Relaxed crystal structures

MgHg2Cd2Te5 (Cm), relaxed in r2SCAN+rVV10:
{"group": "Cm", "cell": {"a": 15.241, "b": 4.609, "c": 11.26, "beta": 119.56}, "sites": [["Mg", "2a", 0, 0, 0], ["Hg", "2a", 0.8004, 0, 0.2009], ["Cd", "2a", 0.5994, 0, 0.3996], ["Hg", "2a", 0.4018, 0, 0.6028], ["Cd", "2a", 0.2024, 0, 0.8022], ["Te", "2a", 0.0008, 0, 0.248], ["Te", "2a", 0.8011, 0, 0.4522], ["Te", "2a", 0.6025, 0, 0.6516], ["Te", "2a", 0.404, 0, 0.8564], ["Te", "2a", 0.1981, 0, 0.0499]]}

MgCd4Te5 (I-4m2), relaxed in r2SCAN+rVV10:
{"group": "I-4m2", "cell": {"a": 4.604, "c": 32.448}, "sites": [["Mg", "2a", 0, 0, 0], ["Cd", "4e", 0, 0, 0.1997], ["Cd", "4e", 0, 0, 0.401], ["Te", "2c", 0, 0.5, 0.25], ["Te", "4f", 0, 0.5, 0.0484], ["Te", "4f", 0, 0.5, 0.6494]]}
